Relaxed structures from a DFT study of HCOOH adsorbed on Si(100)-(2×1), with one OH and one H on each dimer, and every OH on the same side of the row

They can include metastable forms and reference structures, such as a clean host or a free molecule. Learned potentials proposed many of the starting structures, and made any amorphous part.

A slab (CH26O6Si56), relaxed in r2SCAN+rVV10 with the first 32 atoms held:
89
Lattice="10.8715 0 0 0 10.8715 0 0 0 28" pbc="T T F"
H 0.806 0.806 5.006
H 6.239 0.804 5
H 1.912 1.912 5.006
H 7.35 1.914 5
H 3.524 3.524 5.006
H 8.957 3.522 5
H 4.63 4.63 5.006
H 10.068 4.632 5
H 0.804 6.239 5
H 6.242 6.242 5.006
H 7.348 7.348 5.006
H 1.914 7.35 5
H 3.522 8.957 5
H 8.959 8.959 5.006
H 4.632 10.068 5
H 10.066 10.066 5.006
Si 0 0 5.928
Si 5.436 0 5.928
Si 2.718 2.718 5.928
Si 8.154 2.718 5.928
Si 0 5.436 5.928
Si 5.436 5.436 5.928
Si 2.718 8.154 5.928
Si 8.154 8.154 5.928
Si 4.077 1.359 7.287
Si 9.513 1.359 7.287
Si 1.359 4.077 7.287
Si 6.795 4.077 7.287
Si 4.077 6.795 7.287
Si 9.513 6.795 7.287
Si 1.359 9.513 7.287
Si 6.795 9.513 7.287
Si 8.128 0.021 8.644
Si 5.45 2.691 8.644
Si 10.851 2.743 8.643
Si 8.176 5.427 8.645
Si 2.695 5.456 8.645
Si 0.017 8.125 8.641
Si 5.415 8.179 8.646
Si 2.751 10.852 8.643
Si 1.376 1.369 9.913
Si 4.067 4.067 9.925
Si 6.802 6.812 9.934
Si 9.499 9.497 9.916
Si 6.781 1.348 10.08
Si 9.516 4.088 10.073
Si 1.356 6.792 10.079
Si 4.087 9.52 10.087
Si 5.456 5.413 11.216
Si 0.038 10.834 11.187
Si 2.713 2.718 11.274
Si 8.141 8.177 11.289
Si 8.147 2.721 11.442
Si 0 5.439 11.49
Si 2.727 8.148 11.462
Si 5.443 10.864 11.516
Si 9.598 1.266 12.603
Si 6.734 4.134 12.719
Si 4.165 6.709 12.67
Si 9.44 6.865 12.74
Si 1.301 9.572 12.715
Si 4.007 1.426 12.754
Si 1.414 4.016 12.773
Si 6.853 9.451 12.829
Si 2.197 0.502 13.938
Si 0.454 2.17 13.9
Si 4.931 3.236 13.936
Si 3.233 4.961 13.946
Si 7.654 5.917 13.948
Si 10.384 8.656 13.94
Si 8.72 10.409 13.93
Si 5.917 7.594 13.977
H 5.306 2.905 15.345
H 8.023 5.532 15.343
H 10.759 8.315 15.345
H 2.486 0.15 15.359
O 10.634 2.386 15.418
O 8.509 0.186 15.48
O 2.808 5.429 15.484
O 5.398 7.843 15.528
H 9.166 0.88 15.664
H 5.248 8.783 15.734
O 5.21 10.548 15.714
H 3.389 6.092 15.876
H 0.27 2.878 16.071
H 7.254 0.536 16.453
C 5.379 0.432 16.653
O 6.536 0.879 17.066
H 4.551 0.823 17.261

A slab (CH26O6Si56), relaxed in r2SCAN+rVV10 with the first 32 atoms held:
89
Lattice="10.8715 0 0 0 10.8715 0 0 0 28" pbc="T T F"
H 0.806 0.806 5.006
H 6.239 0.804 5
H 1.912 1.912 5.006
H 7.35 1.914 5
H 3.524 3.524 5.006
H 8.957 3.522 5
H 4.63 4.63 5.006
H 10.068 4.632 5
H 0.804 6.239 5
H 6.242 6.242 5.006
H 7.348 7.348 5.006
H 1.914 7.35 5
H 3.522 8.957 5
H 8.959 8.959 5.006
H 4.632 10.068 5
H 10.066 10.066 5.006
Si 0 0 5.928
Si 5.436 0 5.928
Si 2.718 2.718 5.928
Si 8.154 2.718 5.928
Si 0 5.436 5.928
Si 5.436 5.436 5.928
Si 2.718 8.154 5.928
Si 8.154 8.154 5.928
Si 4.077 1.359 7.287
Si 9.513 1.359 7.287
Si 1.359 4.077 7.287
Si 6.795 4.077 7.287
Si 4.077 6.795 7.287
Si 9.513 6.795 7.287
Si 1.359 9.513 7.287
Si 6.795 9.513 7.287
Si 8.132 0.025 8.643
Si 5.46 2.708 8.646
Si 10.847 2.74 8.643
Si 8.168 5.408 8.643
Si 2.698 5.46 8.646
Si 0.033 8.135 8.642
Si 5.412 8.174 8.644
Si 2.733 10.843 8.643
Si 1.349 1.35 9.919
Si 4.086 4.095 9.934
Si 6.778 6.779 9.923
Si 9.527 9.523 9.914
Si 6.8 1.37 10.076
Si 9.507 4.074 10.078
Si 1.37 6.802 10.085
Si 4.066 9.501 10.079
Si 2.742 2.689 11.21
Si 8.192 8.115 11.192
Si 10.864 0.006 11.268
Si 5.42 5.457 11.297
Si 5.431 0 11.444
Si 8.155 2.72 11.494
Si 0.005 5.432 11.458
Si 2.728 8.144 11.512
Si 6.883 9.419 12.61
Si 4.017 1.415 12.718
Si 1.439 3.982 12.653
Si 6.722 4.144 12.747
Si 9.455 6.852 12.721
Si 1.29 9.585 12.738
Si 9.574 1.299 12.778
Si 4.129 6.73 12.841
Si 2.22 0.509 13.94
Si 4.933 3.2 13.947
Si 7.664 5.936 13.947
Si 6.003 7.691 13.937
Si 10.364 8.653 13.937
Si 8.614 10.325 13.907
Si 0.526 2.243 13.951
Si 3.172 4.861 13.971
H 2.597 0.147 15.341
H 5.293 2.799 15.339
H 10.704 8.291 15.347
H 8.04 5.598 15.353
O 7.912 10.569 15.413
O 0.127 2.752 15.48
O 2.525 5.047 15.487
O 5.805 8.344 15.49
H 6.302 9.172 15.596
H 0.703 3.451 15.816
H 8.431 0.165 16.075
H 3.211 5.216 16.157
O 4.907 5.488 16.736
H 6.085 7.491 16.843
C 5.608 5.858 17.657
O 6.273 6.985 17.692
H 5.76 5.267 18.57

A slab (CH26O6Si56), relaxed in r2SCAN+rVV10 with the first 32 atoms held:
89
Lattice="10.8715 0 0 0 10.8715 0 0 0 28" pbc="T T F"
H 0.806 0.806 5.006
H 6.239 0.804 5
H 1.912 1.912 5.006
H 7.35 1.914 5
H 3.524 3.524 5.006
H 8.957 3.522 5
H 4.63 4.63 5.006
H 10.068 4.632 5
H 0.804 6.239 5
H 6.242 6.242 5.006
H 7.348 7.348 5.006
H 1.914 7.35 5
H 3.522 8.957 5
H 8.959 8.959 5.006
H 4.632 10.068 5
H 10.066 10.066 5.006
Si 0 0 5.928
Si 5.436 0 5.928
Si 2.718 2.718 5.928
Si 8.154 2.718 5.928
Si 0 5.436 5.928
Si 5.436 5.436 5.928
Si 2.718 8.154 5.928
Si 8.154 8.154 5.928
Si 4.077 1.359 7.287
Si 9.513 1.359 7.287
Si 1.359 4.077 7.287
Si 6.795 4.077 7.287
Si 4.077 6.795 7.287
Si 9.513 6.795 7.287
Si 1.359 9.513 7.287
Si 6.795 9.513 7.287
Si 8.134 0.025 8.646
Si 5.469 2.699 8.642
Si 10.847 2.738 8.644
Si 8.169 5.407 8.643
Si 2.696 5.461 8.643
Si 0.024 8.144 8.646
Si 5.411 8.175 8.643
Si 2.732 10.844 8.643
Si 1.343 1.343 9.923
Si 4.092 4.087 9.914
Si 6.785 6.786 9.919
Si 9.522 9.53 9.934
Si 6.806 1.366 10.085
Si 9.502 4.065 10.079
Si 1.364 6.805 10.076
Si 4.071 9.509 10.078
Si 2.757 2.679 11.192
Si 8.178 8.125 11.21
Si 10.856 0.021 11.297
Si 5.429 5.442 11.268
Si 10.867 5.436 11.444
Si 8.164 2.708 11.512
Si 2.72 8.155 11.494
Si 5.441 10.868 11.458
Si 1.447 3.983 12.61
Si 4.019 1.416 12.721
Si 6.726 4.149 12.738
Si 9.453 6.851 12.718
Si 6.875 9.418 12.654
Si 1.287 9.58 12.747
Si 9.565 1.294 12.841
Si 4.138 6.734 12.778
Si 2.228 0.5 13.947
Si 0.567 2.255 13.937
Si 4.928 3.217 13.937
Si 3.178 4.889 13.907
Si 7.656 5.944 13.94
Si 10.369 8.635 13.946
Si 5.962 7.678 13.951
Si 8.609 10.296 13.971
H 5.268 2.855 15.347
H 8.033 5.582 15.341
H 10.73 8.234 15.338
H 2.606 0.162 15.352
O 2.476 5.134 15.413
O 0.368 2.907 15.49
O 5.563 8.186 15.481
O 7.966 10.485 15.489
H 0.866 3.735 15.598
H 6.139 8.884 15.819
H 2.995 5.601 16.074
H 8.653 10.651 16.157
O 10.358 0.04 16.728
H 0.651 2.051 16.841
C 0.191 0.409 17.646
O 0.847 1.541 17.686
H 0.355 10.683 18.553

A slab (CH26O6Si56), relaxed in r2SCAN+rVV10 with the first 32 atoms held:
89
Lattice="10.8715 0 0 0 10.8715 0 0 0 28" pbc="T T F"
H 0.806 0.806 5.006
H 6.239 0.804 5
H 1.912 1.912 5.006
H 7.35 1.914 5
H 3.524 3.524 5.006
H 8.957 3.522 5
H 4.63 4.63 5.006
H 10.068 4.632 5
H 0.804 6.239 5
H 6.242 6.242 5.006
H 7.348 7.348 5.006
H 1.914 7.35 5
H 3.522 8.957 5
H 8.959 8.959 5.006
H 4.632 10.068 5
H 10.066 10.066 5.006
Si 0 0 5.928
Si 5.436 0 5.928
Si 2.718 2.718 5.928
Si 8.154 2.718 5.928
Si 0 5.436 5.928
Si 5.436 5.436 5.928
Si 2.718 8.154 5.928
Si 8.154 8.154 5.928
Si 4.077 1.359 7.287
Si 9.513 1.359 7.287
Si 1.359 4.077 7.287
Si 6.795 4.077 7.287
Si 4.077 6.795 7.287
Si 9.513 6.795 7.287
Si 1.359 9.513 7.287
Si 6.795 9.513 7.287
Si 8.131 0.025 8.642
Si 5.458 2.698 8.644
Si 10.865 2.733 8.644
Si 8.158 5.42 8.637
Si 2.695 5.462 8.644
Si 0.025 8.134 8.642
Si 5.417 8.164 8.646
Si 2.736 10.854 8.649
Si 4.077 4.083 9.923
Si 9.518 9.519 9.916
Si 1.38 1.373 9.956
Si 9.504 4.077 10.035
Si 6.778 6.778 9.951
Si 6.793 1.359 10.077
Si 1.364 6.801 10.08
Si 4.071 9.498 10.066
Si 8.163 8.149 11.229
Si 0.013 10.863 11.249
Si 2.752 2.746 11.285
Si 5.418 5.405 11.29
Si 8.18 2.72 11.449
Si 10.84 5.435 11.426
Si 2.735 8.145 11.492
Si 5.424 10.856 11.452
Si 9.575 1.28 12.721
Si 4.035 1.413 12.738
Si 1.36 4.017 12.684
Si 6.777 4.14 12.723
Si 9.468 6.88 12.71
Si 6.865 9.44 12.697
Si 1.305 9.582 12.737
Si 4.148 6.709 12.776
Si 2.216 0.517 13.944
Si 0.482 2.216 13.939
Si 7.689 5.958 13.923
Si 10.373 8.668 13.937
Si 8.645 10.354 13.933
Si 5.956 7.664 13.952
Si 5.467 2.727 14.065
Si 2.72 5.316 14.069
H 6.41 1.794 14.751
O 1.676 6.296 14.891
O 3.354 4.287 15.183
H 8.057 5.594 15.327
H 2.565 0.158 15.354
H 10.681 8.336 15.358
O 10.832 2.595 15.473
C 4.556 3.62 15.523
H 2.058 6.92 15.517
O 5.484 8.083 15.49
O 8.123 10.682 15.481
H 5.863 5.063 15.707
H 6.055 8.709 15.948
H 8.633 0.46 15.976
H 0.519 3.198 15.973
H 4.253 2.828 16.216
O 5.401 4.439 16.282

A slab (CH26O6Si56), relaxed in r2SCAN+rVV10 with the first 32 atoms held:
89
Lattice="10.8715 0 0 0 10.8715 0 0 0 28" pbc="T T F"
H 0.806 0.806 5.006
H 6.239 0.804 5
H 1.912 1.912 5.006
H 7.35 1.914 5
H 3.524 3.524 5.006
H 8.957 3.522 5
H 4.63 4.63 5.006
H 10.068 4.632 5
H 0.804 6.239 5
H 6.242 6.242 5.006
H 7.348 7.348 5.006
H 1.914 7.35 5
H 3.522 8.957 5
H 8.959 8.959 5.006
H 4.632 10.068 5
H 10.066 10.066 5.006
Si 0 0 5.928
Si 5.436 0 5.928
Si 2.718 2.718 5.928
Si 8.154 2.718 5.928
Si 0 5.436 5.928
Si 5.436 5.436 5.928
Si 2.718 8.154 5.928
Si 8.154 8.154 5.928
Si 4.077 1.359 7.287
Si 9.513 1.359 7.287
Si 1.359 4.077 7.287
Si 6.795 4.077 7.287
Si 4.077 6.795 7.287
Si 9.513 6.795 7.287
Si 1.359 9.513 7.287
Si 6.795 9.513 7.287
Si 8.129 0.022 8.646
Si 5.458 2.695 8.642
Si 10.859 2.72 8.641
Si 8.164 5.436 8.636
Si 2.694 5.46 8.642
Si 0.022 8.135 8.646
Si 5.424 8.174 8.648
Si 2.734 10.85 8.648
Si 4.075 4.077 9.916
Si 9.51 9.514 9.929
Si 1.342 1.329 9.955
Si 9.512 4.084 10.019
Si 6.807 6.815 9.958
Si 6.789 1.353 10.08
Si 1.365 6.803 10.079
Si 4.086 9.515 10.069
Si 2.736 2.69 11.231
Si 5.426 5.441 11.243
Si 8.194 8.166 11.294
Si 10.836 10.843 11.301
Si 8.151 2.763 11.414
Si 10.87 5.405 11.425
Si 2.735 8.167 11.472
Si 5.444 10.848 11.489
Si 4.007 1.406 12.737
Si 9.563 1.384 12.689
Si 1.441 4.002 12.678
Si 6.716 4.139 12.701
Si 4.15 6.737 12.743
Si 9.459 6.788 12.717
Si 6.879 9.436 12.771
Si 1.299 9.561 12.758
Si 0.492 2.259 13.94
Si 4.929 3.216 13.917
Si 3.214 4.914 13.918
Si 8.258 0.003 14.043
Si 2.192 0.519 13.954
Si 7.657 5.887 13.951
Si 5.971 7.613 13.983
Si 0 8.089 14.06
H 0.927 7.168 14.785
O 7.15 0.828 14.952
O 9.404 10.267 15.069
H 5.266 2.915 15.341
H 8.008 5.444 15.331
H 2.562 0.171 15.363
C 9.815 8.969 15.425
H 7.483 1.57 15.468
O 0.016 2.734 15.46
O 2.673 5.202 15.474
O 5.589 7.958 15.576
O 8.712 8.131 15.693
H 5.125 8.79 15.709
H 0.564 3.42 15.856
H 3.278 5.689 16.042
H 10.423 9.098 16.33
H 8.211 8.482 16.441

A slab (CH26O6Si56), relaxed in r2SCAN+rVV10 with the first 32 atoms held:
89
Lattice="10.8715 0 0 0 10.8715 0 0 0 28" pbc="T T F"
H 0.806 0.806 5.006
H 6.239 0.804 5
H 1.912 1.912 5.006
H 7.35 1.914 5
H 3.524 3.524 5.006
H 8.957 3.522 5
H 4.63 4.63 5.006
H 10.068 4.632 5
H 0.804 6.239 5
H 6.242 6.242 5.006
H 7.348 7.348 5.006
H 1.914 7.35 5
H 3.522 8.957 5
H 8.959 8.959 5.006
H 4.632 10.068 5
H 10.066 10.066 5.006
Si 0 0 5.928
Si 5.436 0 5.928
Si 2.718 2.718 5.928
Si 8.154 2.718 5.928
Si 0 5.436 5.928
Si 5.436 5.436 5.928
Si 2.718 8.154 5.928
Si 8.154 8.154 5.928
Si 4.077 1.359 7.287
Si 9.513 1.359 7.287
Si 1.359 4.077 7.287
Si 6.795 4.077 7.287
Si 4.077 6.795 7.287
Si 9.513 6.795 7.287
Si 1.359 9.513 7.287
Si 6.795 9.513 7.287
Si 2.728 0 8.637
Si 8.132 0.024 8.642
Si 5.459 2.699 8.645
Si 10.857 2.739 8.65
Si 8.169 5.415 8.649
Si 2.693 5.458 8.643
Si 0.021 8.132 8.642
Si 5.423 8.155 8.642
Si 4.076 4.082 9.923
Si 9.51 9.513 9.919
Si 1.37 1.379 9.957
Si 6.779 6.766 9.958
Si 4.076 9.519 10.021
Si 6.804 1.368 10.077
Si 9.518 4.08 10.072
Si 1.35 6.786 10.077
Si 10.864 0.004 11.247
Si 8.171 8.129 11.238
Si 2.752 2.743 11.284
Si 5.404 5.404 11.3
Si 2.719 8.185 11.412
Si 5.442 10.84 11.422
Si 8.166 2.732 11.478
Si 0.002 5.417 11.49
Si 9.579 1.297 12.744
Si 4.026 1.362 12.691
Si 4.127 6.806 12.691
Si 9.437 6.841 12.744
Si 6.875 9.438 12.688
Si 1.273 9.548 12.696
Si 1.433 4.001 12.766
Si 6.731 4.124 12.769
Si 2.213 0.453 13.888
Si 5.922 7.689 13.94
Si 10.358 8.648 13.931
Si 8.648 10.353 13.93
Si 0.521 2.177 13.968
Si 2.803 5.438 14.046
Si 7.625 5.954 13.966
Si 5.4 2.668 14.065
H 6.306 1.734 14.804
O 1.705 6.299 14.926
O 3.925 4.824 15.095
H 2.589 0.072 15.293
H 7.989 5.613 15.374
H 10.701 8.351 15.353
O 0.074 2.498 15.536
C 4.353 3.555 15.454
H 2.056 6.982 15.506
O 5.426 8.161 15.456
O 8.121 10.671 15.482
H 3.41 1.883 15.924
O 3.188 2.82 15.855
H 6.013 8.784 15.898
H 8.679 0.39 15.998
H 0.786 2.886 16.059
H 5 3.693 16.332
